Relaxed surfaces of Cs2InCl5 (Pnma)

Miller indices refer to the conventional cell with roughly a = 9.3 Å, b = 7.3 Å, c = 15.2 Å. A slab's termination, or an adsorbate's site, needn't be the most stable one. Unless it was free, the lattice is the bulk crystal's, which may come from another functional.

A (001) slab (20 Cl, 8 Cs and 4 In atoms), relaxed in r2SCAN+rVV10:
32
Lattice="7.3051 0 0 0 9.165 0 0 0 29.9527" pbc="T T F"
Cl 1.826 0.052 8.254
Cs 5.479 0.31 8.298
Cl 0.005 3.064 9.32
Cl 3.648 3.064 9.32
Cl 5.479 6.411 10.087
In 1.826 1.649 10.166
Cs 1.826 6.05 10.169
Cl 0.012 0.017 11.254
Cl 3.641 0.017 11.254
In 5.479 7.496 12.301
Cl 1.826 2.786 12.413
Cs 5.479 3.071 12.386
Cl 0.03 6.105 13.149
Cl 3.623 6.105 13.149
Cl 5.479 9.022 14.211
Cs 1.826 8.949 14.326
Cs 1.826 4.366 15.627
Cl 5.479 4.44 15.742
Cl 0.03 1.522 16.804
Cl 3.623 1.522 16.804
Cl 1.826 7.369 17.54
Cs 5.479 7.654 17.566
In 5.479 2.914 17.652
Cl 0.012 4.599 18.699
Cl 3.641 4.599 18.699
Cs 1.826 1.467 19.784
In 1.826 6.232 19.787
Cl 5.479 1.829 19.866
Cl 0.005 7.646 20.633
Cl 3.648 7.646 20.633
Cl 1.826 4.635 21.699
Cs 5.479 4.892 21.655

A (001) slab with CO added as an adsorbate (1 C, 20 Cl, 8 Cs, 4 In and 1 O atoms), relaxed in r2SCAN+rVV10 with the first 16 atoms held:
34
Lattice="7.3051 0 0 0 9.165 0 0 0 29.9527" pbc="T T F"
Cl 1.826 0.052 7.004
Cs 5.479 0.31 7.048
Cl 0.005 3.064 8.07
Cl 3.648 3.064 8.07
Cl 5.479 6.411 8.837
In 1.826 1.649 8.916
Cs 1.826 6.05 8.919
Cl 0.012 0.017 10.004
Cl 3.641 0.017 10.004
Cs 5.479 3.071 11.136
In 5.479 7.496 11.051
Cl 1.826 2.786 11.163
Cl 0.03 6.105 11.899
Cl 3.623 6.105 11.899
Cl 5.479 9.022 12.961
Cs 1.826 8.949 13.076
Cs 1.824 4.343 14.376
Cl 5.477 4.41 14.494
Cl 0.028 1.503 15.58
Cl 3.62 1.502 15.58
Cl 1.822 7.343 16.244
Cs 5.476 7.631 16.281
In 5.476 2.898 16.418
Cl 0.006 4.599 17.452
Cl 3.64 4.599 17.452
In 1.822 6.238 18.506
Cs 1.823 1.507 18.558
Cl 5.475 1.846 18.645
Cl 0.007 7.681 19.327
Cl 3.638 7.681 19.324
Cs 5.475 4.941 20.432
Cl 1.823 4.688 20.451
C 5.457 8.179 22.046
O 5.458 0.141 22.054
